Computed properties of K2V2HF3Cl4 (Fmmm)

K2V2HF3Cl4 was modelled from KTiF2Cl2 (P4/mmm; itself a constructed crystal) by replacing Ti by V, then replacing 25% of the F by H in an ordered pattern.

How was it computed?
Quantum ESPRESSO relaxed the cell in PBEsol, with GBRV 1.5 ultrasoft PBEsol pseudopotentials, cutoffs of 45 Ry for the orbitals and 360 Ry for the density, and Gaussian smearing of 0.1 eV. That geometry also served for r2SCAN (GPAW) and N12 (VASP).

Computing times, on virtual CPUs of a shared AMD EPYC server
Method | k-points | One run
PBEsol (Quantum ESPRESSO) | 6×6×6 | 3.7 min on 16 CPUs
N12 (VASP) | 6×6×6 | not given
r2SCAN (GPAW) | 6×6×6 | not given
PBEsol+DMFT (w2dynamics) | 6×6×6 | not given
One run is the wall time to compute the 12-atom cell from scratch, at fixed geometry with those k-points, plus any analysis of its bands, orbitals and charges, which differs between methods. DMFT's k-points and times are for primitive cells, which can have fewer atoms, and one run covers its bands and all the iterations of its loop.

PBEsol often misses the gap of magnetic compounds like this one. N12 is a nonseparable gradient functional of the Minnesota family, fitted to molecules and solids. The density of states is a broadened average over interpolated bands, and can be 20% or more from the value at the Fermi level itself. Bulk K2V2HF3Cl4 was computed with parallel spins. At its relaxed geometry under PBEsol, one antiparallel start ends about 180 meV per magnetic atom higher, and no other order was tried.

Where are the atoms?
The crystal is orthorhombic (Fmmm). Its primitive cell in POSCAR format:
K2V2HF3Cl4
1.0
-3.7596 3.8156 0
-3.7596 -3.8156 0
3.7596 0 8.0345
H F Cl K V
1 3 4 2 2
Direct
0.5 0 0.5
0 0.5 0.5
0 0 0.5
0.5 0.5 0.5
0.1117 0.6117 0.2075
0.5958 0.0958 0.2075
0.4042 0.9042 0.7925
0.8883 0.3883 0.7925
0 0 0
0.5 0.5 0
0.2581 0.7581 0.5
0.7419 0.2419 0.5

What does the calculation predict?
Formation energy (eV/atom): PBEsol gives −1.876
Spin moment per atom (μB): PBEsol gives 0.33, r2SCAN gives 0.33, N12 gives 0.33
Volume per atom (Å³): PBEsol gives 19.21
Density of states within 0.4 eV of E_F (states/eV per atom): PBEsol gives 0.42, r2SCAN gives 0.36, N12 gives 0.46

It has no band gap in PBEsol, and the states at the Fermi level are mainly V d. Dynamical mean-field theory (PBEsol+DMFT in w2dynamics; U = 5.8 eV and J = 0.64 eV on V d; a static U of 4 eV on Cl p and 12 eV on F p) describes the paramagnet at 600 K. Such results depend on U and J, and a gap is typically 0.6 eV off. The paramagnet is an insulator, whose states are 88% V d just below the gap and 95% just above. It has a gap of about 1.3 eV and unscreened d moments of up to 2.0 μB.